Relaxed point defects in YKPd6Se8 (Pm-3)

Each is one defect in a periodic cell, named by the atoms that it adds and removes. Nearby atoms may have rearranged, and its site needn't be the most stable one. Unless it was free, the lattice is the bulk crystal's, which may come from another functional.

One Se vacancy (K4Pd24Se31Y4), relaxed in r2SCAN:
63
Lattice="7.022 -7.022 -7.022 7.022 7.022 -7.022 7.022 7.022 7.022" pbc="T T T"
Pd 12.421 0.02 -10.574
Se 12.327 -1.692 -8.759
Se 12.333 1.663 -8.717
Se 15.702 1.68 -8.736
Pd 13.998 3.486 -8.666
Se 12.307 5.305 -8.714
Pd 10.508 -1.644 -7.068
Pd 17.506 5.343 -7.069
Y 13.993 -0.015 -6.997
Pd 10.495 1.647 -7.05
Pd 10.492 5.399 -7.002
Y 14.069 6.971 -7.037
Pd 6.939 -3.406 -5.561
Se 5.496 -5.37 -5.439
Se 8.702 -1.714 -5.364
Se 8.671 1.718 -5.372
Pd 14.016 3.473 -5.375
Pd 6.992 3.562 -5.429
Se 12.349 5.311 -5.359
Se 8.605 5.496 -5.37
Se 12.301 1.678 -5.341
Se 15.725 5.279 -5.344
Se 19.275 5.297 -5.336
Se 12.33 8.68 -5.342
Pd 8.642 0.01 -3.556
Pd 12.365 -0.047 -3.56
K 10.458 3.558 -3.58
Pd 5.371 -0.002 -3.499
Pd 12.4 6.976 -3.536
Pd 15.691 6.994 -3.549
Pd 8.483 6.939 -3.406
Se 8.688 -1.727 -1.76
Se 12.319 1.686 -1.791
Se 5.381 1.692 -1.716
Se 8.72 1.681 -1.709
Pd 7.02 3.523 -1.651
Se 12.352 5.285 -1.717
Se 15.707 5.327 -1.711
Se 12.284 8.688 -1.727
Se 15.722 8.703 -1.743
Pd 13.997 10.484 -1.679
Se 15.73 12.253 -1.725
Pd 14.064 3.47 -1.623
Se 8.714 5.306 -1.641
Se 1.652 1.583 -1.526
Pd 3.616 1.461 -0.083
Y 14.029 7.047 -0.052
Pd 10.584 1.593 -0.03
Pd 10.545 5.371 -0.002
Pd 10.488 8.642 0.01
Se 8.74 1.65 1.649
Pd 7.032 3.466 1.62
Se 5.295 5.262 1.665
Se 8.703 5.313 1.698
Se 12.328 5.381 1.692
Se 8.672 8.671 1.718
Se 12.335 8.72 1.681
K 3.348 3.348 3.348
K 10.58 3.442 3.436
Pd 8.615 6.992 3.562
K 10.464 10.458 3.558
Se 5.164 5.164 5.164
Y 6.781 6.781 6.781
